Relaxed crystal structures

Au5SbS4 (P4/mmm), relaxed in r2SCAN+rVV10:
{"group": "P4/mmm", "cell": {"a": 7.756, "c": 3.512}, "sites": [["Au", "1a", 0, 0, 0], ["Au", "4m", 0.3081, 0, 0.5], ["Sb", "1c", 0.5, 0.5, 0], ["S", "4k", 0.2963, 0.2963, 0.5]]}

Au5SbS4 (Cmc21), relaxed in r2SCAN+rVV10:
{"group": "Cmc2_1", "cell": {"a": 8.337, "b": 11.428, "c": 9.097}, "sites": [["Sb", "4a", 0, 0.3164, 0.103], ["Au", "4a", 0.5, 0.3367, 0.1997], ["Au", "8b", 0.17, 0.1069, 0.4117], ["Au", "8b", 0.3342, 0.1045, -0.0128], ["S", "4a", 0, 0.0228, 0.0467], ["S", "4a", 0.5, 0.0235, 0.1761], ["S", "8b", 0.2382, 0.2769, 0.2857]]}

Au5SbS4 (P21), relaxed in r2SCAN+rVV10:
{"group": "P2_1", "cell": {"a": 6.514, "b": 6.407, "c": 11.226, "beta": 92.83}, "sites": [["Au", "2a", 0.0009, 0.1847, 0], ["Au", "2a", 0.5141, 0.25, 0.0071], ["Au", "2a", 0.2394, 0.0552, 0.2747], ["Au", "2a", 0.7106, 0.0365, 0.2594], ["Au", "2a", -0.0119, 0.2774, 0.5046], ["Sb", "2a", 0.563, 0.5857, 0.3341], ["S", "2a", 0.9791, -0.0635, 0.147], ["S", "2a", 0.4063, 0.5054, 0.1327], ["S", "2a", 0.5001, 0.2, 0.393], ["S", "2a", 0.9452, 0.5218, 0.3515]]}

Au5SbS4 (R3), relaxed in r2SCAN+rVV10:
{"group": "R3", "cell": {"a": 8.679, "c": 24.258}, "sites": [["Sb", "3a", 0, 0, 0.048], ["Sb", "3a", 0, 0, 0.855], ["Au", "3a", 0, 0, 0.152], ["S", "3a", 0, 0, 0.2469], ["S", "3a", 0, 0, 0.6046], ["S", "9b", 0.2834, 0.1746, 0.0002], ["S", "9b", 0.6434, 0.5675, 0.1348], ["Au", "9b", 0.289, 0.4077, 0.953], ["Au", "9b", 0.4527, 0.3884, 0.0658], ["Au", "9b", 0.4876, 0.6005, 0.2053]]}

Au5SbS4 (P-1), relaxed in r2SCAN+rVV10:
{"group": "P-1", "cell": {"a": 7.021, "b": 6.87, "c": 20.161, "alpha": 90.65, "beta": 85.78, "gamma": 108.08}, "sites": [["Au", "1a", 0, 0, 0], ["Au", "1b", 0, 0, 0.5], ["Au", "1c", 0, 0.5, 0], ["Au", "1d", 0.5, 0, 0], ["Au", "1e", 0.5, 0.5, 0], ["Au", "1f", 0.5, 0, 0.5], ["Au", "1g", 0, 0.5, 0.5], ["Au", "1h", 0.5, 0.5, 0.5], ["Au", "2i", 0.3751, 0.1891, 0.122], ["Au", "2i", 0.6609, 0.658, 0.1821], ["Au", "2i", 0.2322, 0.6856, 0.1605], ["Au", "2i", 0.1976, 0.0605, 0.2844], ["Au", "2i", 0.6482, 0.3691, 0.36], ["Au", "2i", 0.6824, 0.8841, 0.3438], ["Sb", "2i", 0.9181, 0.2422, 0.1966], ["Sb", "2i", 0.2368, 0.6271, 0.3599], ["S", "2i", 0.0353, 0.0261, 0.1131], ["S", "2i", 0.71, 0.3802, 0.1265], ["S", "2i", 0.6207, 0.9444, 0.236], ["S", "2i", 0.0684, 0.7139, 0.2644], ["S", "2i", 0.3928, 0.3927, 0.2986], ["S", "2i", -0.0647, 0.3331, 0.3995], ["S", "2i", 0.7017, 0.8172, 0.4567], ["S", "2i", 0.2999, 0.6815, 0.0461]]}

Au5SbS4 (Cc), relaxed in r2SCAN+rVV10:
{"group": "Cc", "cell": {"a": 49.341, "b": 10.646, "c": 7.008, "beta": 99.78}, "sites": [["Sb", "4a", 0, 0.7413, 0], ["Sb", "4a", 0.0851, 0.2538, 0.9073], ["Sb", "4a", 0.1702, 0.7516, 0.8031], ["Sb", "4a", 0.2557, 0.2524, 0.6894], ["S", "4a", 0.9853, 0.9066, 0.7491], ["S", "4a", 0.9795, 0.5647, 0.7758], ["S", "4a", 0.955, 0.7762, 0.1226], ["S", "4a", 0.0689, 0.4181, 0.6525], ["S", "4a", 0.0683, 0.0822, 0.6668], ["S", "4a", 0.0406, 0.2543, 0.0368], ["S", "4a", 0.1545, 0.9144, 0.5453], ["S", "4a", 0.1537, 0.5763, 0.568], ["S", "4a", 0.1253, 0.7575, 0.927], ["S", "4a", 0.2394, 0.4108, 0.4292], ["S", "4a", 0.2394, 0.0732, 0.4651], ["S", "4a", 0.2112, 0.2506, 0.8176], ["S", "4a", 0.3202, 0.5932, 0.3134], ["S", "4a", 0.3147, 0.8671, 0.8016], ["S", "4a", 0.4001, 0.3753, 0.4448], ["S", "4a", 0.3934, 0.0978, 0.9337], ["Au", "4a", 0.9715, 0.8279, 0.4413], ["Au", "4a", 0.0262, 1.0036, 0.7169], ["Au", "4a", 0.0096, 0.4061, 0.8973], ["Au", "4a", 0.0543, 0.3289, 0.3491], ["Au", "4a", 0.1109, 0.5033, 0.6171], ["Au", "4a", 0.0977, 0.921, 0.7876], ["Au", "4a", 0.14, 0.8261, 0.2418], ["Au", "4a", 0.1967, 0.9998, 0.514], ["Au", "4a", 0.183, 0.4144, 0.6864], ["Au", "4a", 0.2253, 0.32, 0.1299], ["Au", "4a", 0.2805, 0.4901, 0.3655], ["Au", "4a", 0.2748, 0.9563, 0.6385], ["Au", "4a", 0.3224, 0.73, 0.5667], ["Au", "4a", 0.3154, 0.7281, 0.0525], ["Au", "4a", 0.3593, 0.4769, 0.3637], ["Au", "4a", 0.3537, 0.9857, 0.8655], ["Au", "4a", 0.3944, 0.2492, 0.6998], ["Au", "4a", 0.3968, 0.231, 0.1967], ["Au", "4a", 0.4313, 0.4578, 0.0066], ["Au", "4a", 0.4362, 0.0419, 0.8564]]}

Au5SbS4 (P1), relaxed in r2SCAN+rVV10:
{"group": "P1", "cell": {"a": 7.047, "b": 7.023, "c": 38.097, "alpha": 92.47, "beta": 86.53, "gamma": 106.36}, "sites": [["Sb", "1a", 0, 0, 0], ["Sb", "1a", 0.69, 0.7448, 0.169], ["Sb", "1a", 0.3674, 0.5013, 0.3415], ["Sb", "1a", 0.0532, 0.2592, 0.5129], ["Sb", "1a", 0.3451, 0.3681, 0.0821], ["Sb", "1a", 0.029, 0.1232, 0.2557], ["Sb", "1a", 0.7081, 0.8789, 0.4278], ["Sb", "1a", 0.3854, 0.6366, 0.6], ["S", "1a", 0.1515, 0.7951, 0.9572], ["S", "1a", 0.8341, 0.5503, 0.1225], ["S", "1a", 0.5125, 0.3078, 0.2952], ["S", "1a", 0.1953, 0.0637, 0.4668], ["S", "1a", 0.819, 0.1345, 0.9572], ["S", "1a", 0.5003, 0.8719, 0.1258], ["S", "1a", 0.1788, 0.6277, 0.2979], ["S", "1a", 0.8611, 0.383, 0.4696], ["S", "1a", 0.7106, 0.7007, 0.0102], ["S", "1a", 0.4021, 0.4402, 0.181], ["S", "1a", 0.0798, 0.1959, 0.3532], ["S", "1a", 0.7696, -0.0478, 0.5258], ["S", "1a", 0.1842, 0.4776, 0.0322], ["S", "1a", 0.8537, 0.2487, 0.2098], ["S", "1a", 0.5339, 0.0017, 0.3813], ["S", "1a", 0.2181, 0.7734, 0.5544], ["S", "1a", 0.4868, 0.1484, 0.0411], ["S", "1a", 0.1754, 0.9169, 0.2118], ["S", "1a", 0.8534, 0.6704, 0.3842], ["S", "1a", 0.5405, 0.4413, 0.5561], ["S", "1a", 0.0359, 0.0896, 0.096], ["S", "1a", 0.7176, 0.8415, 0.2673], ["S", "1a", 0.3959, 0.6002, 0.4405], ["S", "1a", 0.0835, 0.3401, 0.6051], ["S", "1a", 0.8553, 0.8286, 0.6422], ["S", "1a", 0.4547, 0.2152, 0.681], ["S", "1a", 0.0235, 0.447, 0.7243], ["S", "1a", 0.6251, -0.1628, 0.7573], ["S", "1a", 0.4173, 0.2732, 0.8023], ["S", "1a", 0.0235, 0.6649, 0.841], ["S", "1a", 0.7499, 0.0109, 0.8718], ["S", "1a", 0.3564, 0.3995, 0.9139], ["Au", "1a", 0.4848, 0.9603, 0.957], ["Au", "1a", 0.1696, 0.6981, 0.1252], ["Au", "1a", 0.8477, 0.4547, 0.2986], ["Au", "1a", 0.5303, 0.2106, 0.4704], ["Au", "1a", 0.7726, 0.4234, 0.9826], ["Au", "1a", 0.4654, 0.1636, 0.1525], ["Au", "1a", 0.1437, 0.9195, 0.3245], ["Au", "1a", 0.8315, 0.6768, 0.4963], ["Au", "1a", 0.7708, 0.6333, 0.0668], ["Au", "1a", 0.4532, 0.3872, 0.2389], ["Au", "1a", 0.134, 0.1423, 0.4107], ["Au", "1a", 0.8207, 0.8944, 0.5835], ["Au", "1a", 0.3115, 0.8167, 0.0409], ["Au", "1a", 0.0011, 0.5859, 0.2126], ["Au", "1a", 0.6788, 0.3393, 0.3847], ["Au", "1a", 0.3741, 0.1081, 0.5558], ["Au", "1a", 0.7705, 0.1372, 0.0676], ["Au", "1a", 0.4548, 0.8928, 0.2385], ["Au", "1a", 0.1337, 0.6485, 0.4109], ["Au", "1a", 0.8109, 0.4059, 0.5833], ["Au", "1a", 0.9584, 0.1657, 0.1537], ["Au", "1a", 0.6387, 0.9183, 0.325], ["Au", "1a", 0.3153, 0.682, 0.498], ["Au", "1a", 0.0404, 0.3986, 0.6645], ["Au", "1a", 0.6569, 0.5147, 0.6592], ["Au", "1a", 0.16, 0.0113, 0.6614], ["Au", "1a", 0.6647, 0.0254, 0.6655], ["Au", "1a", 0.4399, 0.2587, 0.7417], ["Au", "1a", -0.1754, 0.1409, 0.7401], ["Au", "1a", 0.3162, 0.6423, 0.7445], ["Au", "1a", -0.1836, 0.6358, 0.7397], ["Au", "1a", 0.6821, -0.0839, 0.8151], ["Au", "1a", 0.2212, -0.0318, 0.8214], ["Au", "1a", 0.7094, 0.4764, 0.8253], ["Au", "1a", 0.2157, 0.4648, 0.8219], ["Au", "1a", 0.0662, 0.749, 0.9], ["Au", "1a", 0.5578, 0.7048, 0.8941], ["Au", "1a", 0.0713, 0.1986, 0.8873], ["Au", "1a", 0.558, 0.2125, 0.892], ["Au", "1a", 0.3074, 0.4183, 0.9753]]}

Au5SbS4 (P1), relaxed in r2SCAN+rVV10:
{"group": "P1", "cell": {"a": 6.687, "b": 6.531, "c": 5.406, "alpha": 95.48, "beta": 85.67, "gamma": 84.6}, "sites": [["S", "1a", 0, 0, 0], ["S", "1a", 0.0656, 0.5358, 0.5904], ["S", "1a", 0.5157, 0.1502, 0.4636], ["S", "1a", 0.4633, 0.5606, 1.0577], ["Sb", "1a", 0.4623, 0.5431, 0.612], ["Au", "1a", 0.021, 0.2773, 0.2857], ["Au", "1a", 0.0066, 0.771, 0.302], ["Au", "1a", 0.2747, 0.0348, 0.7278], ["Au", "1a", 0.7521, 0.0613, 0.7337], ["Au", "1a", 0.8064, 0.5361, 0.9128]]}

Au5SbS4 (P-1), relaxed in r2SCAN+rVV10:
{"group": "P-1", "cell": {"a": 13.965, "b": 7.375, "c": 4.601, "alpha": 92.29, "beta": 79.29, "gamma": 81.09}, "sites": [["Au", "1a", 0, 0, 0], ["Au", "1c", 0, 0.5, 0], ["Au", "1d", 0.5, 0, 0], ["Au", "1e", 0.5, 0.5, 0], ["S", "2i", 0.0178, 0.2553, 0.2835], ["S", "2i", 0.4959, 0.2574, 0.3136], ["S", "2i", 0.2561, 0.9308, 0.1701], ["S", "2i", 0.2413, 0.446, 0.1215], ["Sb", "2i", 0.1941, 0.2282, 0.479], ["Au", "2i", 0.122, 0.8059, 0.4062], ["Au", "2i", 0.3722, 0.8214, 0.4491], ["Au", "2i", 0.3632, 0.3206, 0.7198]]}

Au5SbS4 (P-1), relaxed in r2SCAN+rVV10:
{"group": "P-1", "cell": {"a": 13.433, "b": 7.622, "c": 4.648, "alpha": 94.74, "beta": 80.19, "gamma": 80.15}, "sites": [["Au", "1d", 0.5, 0, 0], ["Au", "1e", 0.5, 0.5, 0], ["S", "2i", 0.0286, 0.1957, 0.1539], ["S", "2i", 0.4948, 0.2628, 0.2929], ["S", "2i", 0.2465, 0.9319, 0.2038], ["S", "2i", 0.2417, 0.4471, 0.1161], ["Sb", "2i", 0.168, 0.2412, 0.4526], ["Au", "2i", 0.1048, 0.8564, 0.4979], ["Au", "2i", 0.3707, 0.829, 0.468], ["Au", "2i", 0.36, 0.3251, 0.6958], ["Au", "2i", 0.0941, 0.5909, 0.9721]]}

Au5SbS4 (P21/c), relaxed in r2SCAN+rVV10:
{"group": "P2_1/n", "cell": {"a": 7.66, "b": 25.99, "c": 4.619, "beta": 94.33}, "sites": [["Au", "2a", 0, 0, 0], ["Au", "2b", 0.5, 0, 0], ["S", "4e", 0.26, 0.0027, 0.2882], ["S", "4e", 0.0292, 0.2367, 0.8859], ["S", "4e", 0.8503, 0.1268, 0.0668], ["S", "4e", 0.3637, 0.1298, 0.9729], ["Sb", "4e", 0.1307, 0.1678, 0.2624], ["Au", "4e", 0.7886, 0.0649, 0.4012], ["Au", "4e", 0.2793, 0.0703, 0.6185], ["Au", "4e", 0.7125, 0.1991, 0.2419], ["Au", "4e", 0.4498, 0.2004, 0.7069]]}

Au5SbS4 (P21/c), relaxed in r2SCAN+rVV10:
{"group": "P2_1/c", "cell": {"a": 7.669, "b": 4.521, "c": 26.897, "beta": 101.88}, "sites": [["Au", "2a", 0, 0, 0], ["Au", "2b", 0.5, 0, 0], ["S", "4e", 0.2487, 0.2991, -0.0009], ["S", "4e", 0.2918, 0.9115, 0.2397], ["S", "4e", 0.9438, 0.0258, 0.1301], ["S", "4e", 0.4447, 0.9931, 0.124], ["Sb", "4e", 0.2278, 0.2794, 0.1656], ["Au", "4e", 0.8362, 0.3764, 0.0685], ["Au", "4e", 0.3177, 0.635, 0.0662], ["Au", "4e", 0.8601, 0.2267, 0.2014], ["Au", "4e", 0.5964, 0.7194, 0.1922]]}

Au5SbS4 (Cm), relaxed in r2SCAN+rVV10:
{"group": "Cm", "cell": {"a": 9.218, "b": 26.073, "c": 4.611, "beta": 124.16}, "sites": [["Au", "2a", 0.06, 0, 0.06], ["Au", "2a", 0.5629, 0, 0.578], ["S", "2a", 0.3168, 0, 0.6117], ["S", "2a", 0.7974, 0, 0.5115], ["S", "4b", 0.0751, 0.2375, 0.9588], ["S", "4b", 0.8976, 0.1275, 0.9525], ["S", "4b", 0.4077, 0.129, 0.3774], ["Sb", "4b", 0.1758, 0.1686, 0.4318], ["Au", "4b", 0.8381, 0.067, 0.2354], ["Au", "4b", 0.3263, 0.0679, 0.9498], ["Au", "4b", 0.7582, 0.199, 0.9928], ["Au", "4b", 0.4962, 0.1992, 0.1995]]}

Au5SbS4 (Pbcm), relaxed in r2SCAN+rVV10:
{"group": "Pbcm", "cell": {"a": 4.606, "b": 15.657, "c": 13.193}, "sites": [["Au", "4a", 0, 0, 0], ["Au", "8e", 0.279, 0.2027, 0.1259], ["Au", "8e", 0.3642, 0.6466, 0.5561], ["Sb", "4d", 0.3958, 0.0138, 0.25], ["S", "4c", 0.962, 0.25, 0], ["S", "4d", 0.3952, 0.6586, 0.25], ["S", "8e", 0.2777, 0.0621, 0.6267]]}

Au5SbS4 (P-1), relaxed in r2SCAN+rVV10:
{"group": "P-1", "cell": {"a": 8.598, "b": 14.714, "c": 4.696, "alpha": 100.31, "beta": 100, "gamma": 123.86}, "sites": [["Au", "1d", 0.5, 0, 0], ["Au", "1e", 0.5, 0.5, 0], ["S", "2i", 0.652, -0.0284, 0.6735], ["S", "2i", 0.1168, 0.1528, 0.6478], ["S", "2i", 0.8749, 0.2998, 0.7376], ["S", "2i", 0.6076, 0.426, 0.3294], ["Sb", "2i", 0.9423, 0.1817, -0.0124], ["Au", "2i", 0.2432, 0.0972, -0.0052], ["Au", "2i", 0.3672, 0.2971, 0.5151], ["Au", "2i", 0.7188, 0.3463, 0.0282], ["Au", "2i", 0.1449, 0.444, 0.196]]}

Au5SbS4 (P-1), relaxed in r2SCAN+rVV10:
{"group": "P-1", "cell": {"a": 10.16, "b": 11.583, "c": 4.633, "alpha": 101.04, "beta": 93.58, "gamma": 117.56}, "sites": [["Au", "1a", 0, 0, 0], ["Au", "1d", 0.5, 0, 0], ["Au", "1g", 0, 0.5, 0.5], ["Au", "1e", 0.5, 0.5, 0], ["S", "2i", -0.0549, 0.6185, 0.2044], ["S", "2i", 0.1889, 0.0024, 0.3066], ["S", "2i", 0.3507, 0.795, 0.1467], ["S", "2i", 0.3855, 0.3236, 0.2148], ["Sb", "2i", 0.182, 0.8171, 0.5044], ["Au", "2i", 0.7811, 0.6468, 0.4969], ["Au", "2i", 0.2592, 0.1536, 0.7731], ["Au", "2i", 0.4702, 0.7307, 0.4757]]}

Au5SbS4 (P-1), relaxed in r2SCAN+rVV10:
{"group": "P-1", "cell": {"a": 11.024, "b": 11.994, "c": 4.48, "alpha": 79.46, "beta": 87.39, "gamma": 116.75}, "sites": [["Au", "1f", 0.5, 0, 0.5], ["Au", "1g", 0, 0.5, 0.5], ["S", "2i", 0.9313, 0.1455, 0.5973], ["S", "2i", 0.2673, 0.2033, 0.5497], ["S", "2i", 0.1932, 0.4765, 0.3808], ["S", "2i", 0.5961, 0.1901, 0.1348], ["Sb", "2i", 0.1341, 0.2873, 0.8132], ["Au", "2i", 0.1493, 0.0231, -0.0333], ["Au", "2i", 0.7649, 0.1806, 0.8336], ["Au", "2i", 0.4392, 0.2084, 0.8343], ["Au", "2i", 0.3025, 0.6412, 0.6284]]}

Au5SbS4 (P-1), relaxed in r2SCAN+rVV10:
{"group": "P-1", "cell": {"a": 4.579, "b": 8.586, "c": 11.772, "alpha": 95.95, "beta": 100.45, "gamma": 94.17}, "sites": [["Au", "1a", 0, 0, 0], ["Au", "1f", 0.5, 0, 0.5], ["Au", "2i", 0.0614, 0.0591, 0.3042], ["Au", "2i", 0.2436, 0.2922, 0.5837], ["Au", "2i", 0.4156, 0.831, 0.8694], ["Au", "2i", 0.43, 0.6296, 0.6474], ["Sb", "2i", 0.3747, 0.337, 0.8766], ["S", "2i", 0.1665, 0.8154, 0.5557], ["S", "2i", 0.2168, 0.617, 0.9453], ["S", "2i", 0.3089, 0.945, 0.1673], ["S", "2i", 0.3494, 0.5828, 0.2772]]}
